Relaxed structures from a DFT study of an O vacancy holding one H in amorphous In-Ga-Sn-Zn oxide (In:Ga:Sn:Zn = 2:1:1:2)

They can include metastable forms and reference structures, such as a clean host or a free molecule. Learned potentials proposed many of the starting structures, and made any amorphous part.

A periodic cell (Ga10HIn20O84Sn10Zn20, charge +1), relaxed in HSE06:
145
Lattice="12.1908 0 0 0 12.1908 0 0 0 12.1908" pbc="T T T"
Ga 8.086 3.857 0.046
O 6.953 10.015 0.065
O 11.707 0.508 0.434
Sn 4.039 1.524 0.393
O 8.495 7.468 0.388
O 5.662 0.428 0.552
O 1.955 1.662 0.598
O 8.38 2.139 0.715
Zn 3.262 7.328 0.693
O 3.163 5.39 1.027
O 5.227 7.276 0.992
Zn 5.322 5.252 1.144
O 9.707 11.088 1.103
In 12.12 2.443 1.246
O 11.231 6.124 1.213
H 1.857 1.072 1.363
In 12.04 8.189 1.476
In 8.546 9.423 1.495
Zn 5.823 10.915 1.457
O 2.047 8.407 1.67
O 8.165 4.445 1.894
Sn 2.303 10.479 1.942
O 0.252 10.204 1.954
In 8.825 6.472 2.134
O 3.814 1.814 2.424
O 4.428 9.88 2.364
In 11.182 11.803 2.388
O 10.719 3.435 2.52
O 10.156 8.47 2.515
O 1.234 4.22 2.635
Sn 8.655 2.593 2.7
O 7.298 10.579 2.729
In 5.388 8.034 2.885
O 0.425 1.325 2.991
O 5.037 4.617 2.958
Sn 11.717 5.215 3.019
Sn 3.04 4.982 3.056
O 6.912 1.547 3.245
O 7.44 7.728 3.152
Zn 2.227 0.667 3.31
O 9.793 1.038 3.28
O 3.541 6.906 3.546
O 0.28 7.059 3.478
Zn 1.933 8.01 3.707
O 9.999 6.072 3.796
Ga 7.217 11.951 3.846
Sn 4.92 1.596 4.063
O 2.256 9.909 4.082
O 5.393 11.894 4.326
In 11.281 2.153 4.408
Zn 6.441 4.462 4.379
Zn 4.292 10.232 4.413
In 10.684 8.073 4.542
O 11.578 11.394 4.491
O 8.489 3.344 4.617
O 11.592 4.27 4.939
O 3.06 1.127 4.994
O 5.296 8.338 4.967
O 2.69 4.986 5.056
Ga 0.836 10.437 5.138
Zn 7.239 7.808 5.155
O 5.467 3.017 5.256
O 7.518 5.765 5.302
O 8.059 12.115 5.43
In 9.574 5.038 5.548
O 0.114 8.842 5.609
O 9.409 9.428 5.621
In 4.006 6.755 5.706
In 9.949 11.457 5.732
O 10.127 1.573 6.104
O 0.451 2.056 6.106
In 7.945 1.905 6.154
In 1.19 4.1 6.16
O 3.975 10.577 6.277
O 10.515 6.976 6.49
O 2.555 8.065 6.461
O 1.275 11.356 6.678
Sn 2.093 1.057 6.807
O 5.023 5.411 6.807
Zn 4.521 3.555 6.909
O 6.067 0.952 6.975
O 7.399 7.782 7.148
In 0.631 7.567 7.196
Ga 4.953 11.799 7.191
O 2.674 2.99 7.272
In 7.031 5.602 7.349
O 0.438 5.471 7.519
In 9.347 8.535 7.522
Ga 11.301 1.546 7.564
O 7.205 3.308 7.571
O 9.244 4.87 7.61
Sn 3.442 9.37 7.745
O 10.615 11.814 7.813
O 3.539 0.513 8.08
Zn 10.707 5.84 8.321
O 4.626 7.862 8.28
O 8.39 1.289 8.358
O 0.736 1.072 8.535
Zn 6.398 8.869 8.472
O 11.678 8.931 8.45
Ga 6.463 1.762 8.62
O 8.355 10.141 8.639
O 5.054 10.466 8.599
In 0.322 11.027 8.566
O 10.85 2.797 8.843
O 4.96 2.969 8.943
Ga 9.002 11.847 8.857
In 8.856 3.406 9.088
O 1.97 7.133 9.066
O 2.162 9.974 9.159
Zn 3.121 2.286 9.29
O 9.534 7.375 9.337
Zn 1.242 5.385 9.352
O 6.955 5.399 9.376
Ga 3.708 7.043 9.634
O 6.219 0.438 9.907
Zn 4.448 11.852 9.898
Zn 0.165 2.704 10.036
O 1.894 3.695 10.057
O 11.678 6.13 10.088
Sn 11.21 8.146 10.247
O 6.854 8.222 10.248
Sn 5.679 4.2 10.359
O 4.119 5.467 10.397
O 7.321 2.843 10.541
Zn 8.169 9.699 10.645
O 12.127 11.218 10.554
In 8.063 6.567 10.737
O 9.088 12.019 10.711
O 3.273 0.862 10.808
Ga 2.063 9.292 10.939
O 9.24 4.713 11.037
O 3.625 8.237 11.11
O 10.065 9.47 11.179
O 0.528 8.384 11.53
Zn 1.285 0.018 11.56
In 7.407 0.81 11.57
Zn 2.836 4.396 11.598
O 11.936 3.459 11.738
Zn 11.072 5.146 11.719
Ga 10.601 11.341 11.672
Zn 5.75 8.499 11.788
O 4.533 3.29 11.896
O 6.629 5.036 11.963
O 2.459 10.691 12.061

A periodic cell (Ga10HIn20O84Sn10Zn20, charge +1), relaxed in r2SCAN:
145
Lattice="12.1908 0 0 0 12.1908 0 0 0 12.1908" pbc="T T T"
Ga 8.118 3.852 0.04
O 6.915 10.129 0.041
Sn 3.933 1.113 0.143
O 11.74 0.577 0.423
O 8.415 7.503 0.389
O 8.474 2.15 0.721
Zn 3.304 7.181 0.707
O 5.75 0.599 0.796
O 3.334 5.24 1.05
O 5.27 7.299 0.992
O 9.681 11.175 1.109
Zn 5.47 5.309 1.235
O 11.143 6.145 1.216
In 12.128 2.507 1.272
In 12.021 8.226 1.437
In 8.502 9.472 1.457
Zn 5.799 10.985 1.494
O 2.029 8.277 1.613
O 2.886 0.183 1.682
Sn 2.377 10.321 1.726
O 8.165 4.482 1.881
O 0.343 10.288 1.942
In 8.826 6.503 2.12
O 4.385 9.865 2.262
O 10.158 8.571 2.45
In 11.197 11.859 2.364
O 10.7 3.47 2.558
O 1.206 4.229 2.56
Sn 8.666 2.644 2.705
O 7.282 10.624 2.74
O 3.659 2.671 2.835
In 5.335 7.921 2.925
O 0.396 1.393 2.984
Sn 11.73 5.263 3.02
Sn 3.16 4.735 3.062
O 5.252 5.01 3.106
Zn 2.25 1.285 3.231
O 7.447 7.785 3.168
O 9.771 1.06 3.317
O 6.901 1.667 3.291
O 0.241 7.131 3.449
O 3.432 6.865 3.55
Zn 1.912 8.05 3.694
O 9.996 6.138 3.799
Ga 7.179 12.044 3.801
O 2.273 10.098 3.879
Sn 4.897 1.744 4.143
O 5.312 11.99 4.151
Zn 4.269 10.312 4.342
In 11.258 2.215 4.441
Zn 6.594 4.517 4.396
In 10.647 8.164 4.47
O 11.559 11.508 4.459
O 8.501 3.438 4.622
O 3.062 1.132 5.037
O 11.627 4.347 4.972
O 5.244 8.362 4.968
Ga 0.862 10.578 5.006
O 2.751 4.854 5.065
Zn 7.221 7.857 5.154
O 5.609 3.091 5.359
O 7.582 5.849 5.376
O 0.168 8.945 5.421
O 7.974 12.172 5.425
In 9.616 5.109 5.576
In 3.966 6.679 5.648
O 9.408 9.499 5.6
In 9.899 11.557 5.686
O 10.082 1.653 6.128
In 7.862 1.985 6.127
O 0.442 2.091 6.125
In 1.208 4.13 6.239
O 3.913 10.596 6.222
O 10.569 7.052 6.471
O 2.491 7.991 6.464
O 1.266 11.372 6.624
Sn 2.094 1.055 6.851
O 4.994 5.444 6.875
O 5.969 0.986 6.958
Zn 4.534 3.581 6.961
In 0.473 7.64 7.027
O 7.392 7.834 7.142
Ga 4.889 11.803 7.182
O 2.688 2.972 7.328
In 7.015 5.635 7.389
In 9.336 8.597 7.509
Ga 11.287 1.577 7.58
O 7.192 3.349 7.622
O 9.284 4.894 7.637
O 0.525 5.591 7.576
Sn 3.412 9.325 7.69
O 10.595 11.849 7.777
O 3.511 0.459 8.233
O 8.336 1.295 8.326
O 4.614 7.832 8.272
Zn 10.726 5.831 8.386
Zn 6.379 8.863 8.448
O 11.624 8.955 8.42
O 0.726 1.06 8.524
O 5.091 10.42 8.496
In 0.306 11.037 8.529
Ga 6.426 1.755 8.618
O 8.341 10.178 8.637
Ga 8.997 11.881 8.84
O 10.878 2.787 8.92
O 4.909 2.944 8.94
In 8.866 3.4 9.101
O 2.16 10.02 9.101
Zn 3.032 2.341 9.349
O 9.463 7.395 9.317
O 6.899 5.395 9.414
O 2.039 7.365 9.424
Zn 1.269 5.6 9.451
Ga 3.853 7.041 9.729
Zn 4.497 11.674 9.875
O 6.136 0.495 9.953
O 1.879 3.876 9.991
Zn 0.271 2.712 10.072
O 11.641 6.179 10.095
Sn 11.094 8.201 10.252
O 6.78 8.255 10.255
Sn 5.652 4.115 10.408
O 4.141 5.439 10.483
O 11.935 11.19 10.488
O 7.346 2.827 10.565
Zn 8.072 9.749 10.61
In 7.992 6.587 10.75
O 9.028 12.078 10.696
Ga 2.027 9.024 10.759
O 9.254 4.739 11.033
O 2.338 1.382 11.117
O 3.74 8.258 11.193
O 9.928 9.486 11.233
H 4.083 11.607 11.402
O 0.405 8.373 11.537
Zn 1.115 12.099 11.53
In 7.369 0.83 11.632
Zn 2.857 4.255 11.631
Zn 11.078 5.168 11.721
Ga 10.5 11.368 11.651
O 4.459 2.994 11.776
O 12.08 3.541 11.774
Zn 5.683 8.62 11.816
O 2.217 10.497 11.919
O 6.614 4.972 11.985

A periodic cell (Ga10HIn20O84Sn10Zn20, charge +1), relaxed in HSE06:
145
Lattice="12.1908 0 0 0 12.1908 0 0 0 12.1908" pbc="T T T"
Sn 3.941 1.089 0.111
Ga 8.122 3.872 0.052
O 6.926 10.075 0.067
O 11.733 0.579 0.429
O 8.429 7.489 0.394
O 8.458 2.171 0.729
Zn 3.297 7.175 0.732
O 5.755 0.583 0.754
O 5.261 7.287 1.027
O 3.323 5.23 1.062
O 9.712 11.136 1.109
Zn 5.452 5.297 1.247
O 11.155 6.159 1.225
In 12.07 2.498 1.277
In 12.011 8.236 1.437
In 8.502 9.471 1.481
Zn 5.814 10.978 1.481
O 2.02 8.29 1.613
O 2.894 0.186 1.657
Sn 2.373 10.324 1.714
O 8.174 4.492 1.893
O 0.348 10.295 1.927
In 8.816 6.512 2.136
O 4.378 9.874 2.269
In 11.199 11.858 2.361
O 10.154 8.571 2.463
O 10.694 3.494 2.56
O 1.204 4.259 2.593
Sn 8.657 2.656 2.711
O 7.293 10.653 2.736
O 3.652 2.685 2.866
In 5.319 7.931 2.94
O 0.387 1.409 2.982
Sn 11.724 5.276 3.019
Sn 3.148 4.743 3.074
O 5.229 5.001 3.123
Zn 2.247 1.297 3.208
O 7.43 7.781 3.172
O 9.788 1.093 3.286
O 6.891 1.685 3.285
O 0.224 7.137 3.438
O 3.412 6.865 3.554
Zn 1.895 8.057 3.68
O 9.992 6.147 3.807
Ga 7.175 12.068 3.795
O 2.257 10.123 3.861
Sn 4.885 1.754 4.15
O 5.315 12.015 4.158
Zn 4.232 10.363 4.324
In 11.253 2.23 4.436
Zn 6.564 4.508 4.422
O 11.542 11.487 4.443
In 10.653 8.166 4.474
O 8.512 3.42 4.631
O 3.058 1.119 5.03
O 11.612 4.353 4.969
O 5.234 8.316 4.974
Ga 0.853 10.579 4.999
O 2.741 4.865 5.075
Zn 7.189 7.812 5.162
O 8.009 0 5.394
O 5.593 3.075 5.374
O 7.583 5.822 5.393
O 0.199 8.924 5.393
In 9.61 5.104 5.57
In 3.946 6.676 5.646
O 9.456 9.505 5.626
In 9.913 11.555 5.699
O 10.102 1.637 6.124
In 7.889 1.972 6.136
O 0.445 2.111 6.112
In 1.197 4.139 6.23
O 3.919 10.566 6.222
O 10.569 7.063 6.479
O 2.495 7.975 6.508
O 1.252 11.383 6.607
Sn 2.085 1.062 6.831
O 5.007 5.455 6.853
O 5.999 0.95 6.954
Zn 4.514 3.603 6.963
In 0.469 7.649 7.015
O 7.396 7.819 7.149
Ga 4.882 11.796 7.161
O 2.673 2.975 7.318
In 7.014 5.624 7.4
In 9.322 8.597 7.509
Ga 11.296 1.569 7.579
O 7.209 3.334 7.616
O 9.295 4.88 7.63
O 0.532 5.608 7.559
Sn 3.424 9.316 7.7
O 10.597 11.843 7.782
O 3.51 0.462 8.189
O 8.343 1.286 8.332
O 4.609 7.838 8.308
Zn 10.718 5.86 8.368
O 11.656 8.953 8.422
O 0.733 1.05 8.49
Zn 6.379 8.849 8.461
O 5.092 10.42 8.482
In 0.322 11.042 8.527
Ga 6.424 1.753 8.596
O 8.348 10.175 8.643
O 10.87 2.765 8.924
O 4.918 2.953 8.934
Ga 9.004 11.875 8.851
In 8.869 3.393 9.09
O 2.166 10.004 9.094
Zn 3.024 2.358 9.333
O 9.477 7.408 9.312
O 6.918 5.384 9.421
Zn 1.256 5.608 9.441
O 2.051 7.357 9.474
Ga 3.858 7.037 9.759
Zn 4.505 11.685 9.848
O 6.128 0.525 9.953
O 1.865 3.882 9.999
Zn 0.246 2.748 10.087
O 11.632 6.191 10.091
Sn 11.111 8.207 10.236
O 6.797 8.233 10.263
Sn 5.666 4.105 10.407
O 4.159 5.421 10.475
O 11.929 11.224 10.472
O 7.365 2.839 10.556
Zn 8.08 9.733 10.623
In 8.018 6.584 10.746
O 9.013 12.07 10.709
Ga 2.034 9.011 10.764
O 9.254 4.75 11.045
O 2.355 1.367 11.097
O 3.747 8.248 11.219
O 9.947 9.484 11.204
H 4.079 11.595 11.389
O 0.395 8.387 11.537
Zn 1.115 12.099 11.534
In 7.371 0.873 11.612
Zn 2.881 4.242 11.629
Ga 10.498 11.357 11.643
Zn 11.081 5.185 11.73
O 4.465 2.969 11.761
O 12.07 3.548 11.802
Zn 5.704 8.573 11.833
O 2.22 10.491 11.916
O 6.6 4.949 11.995
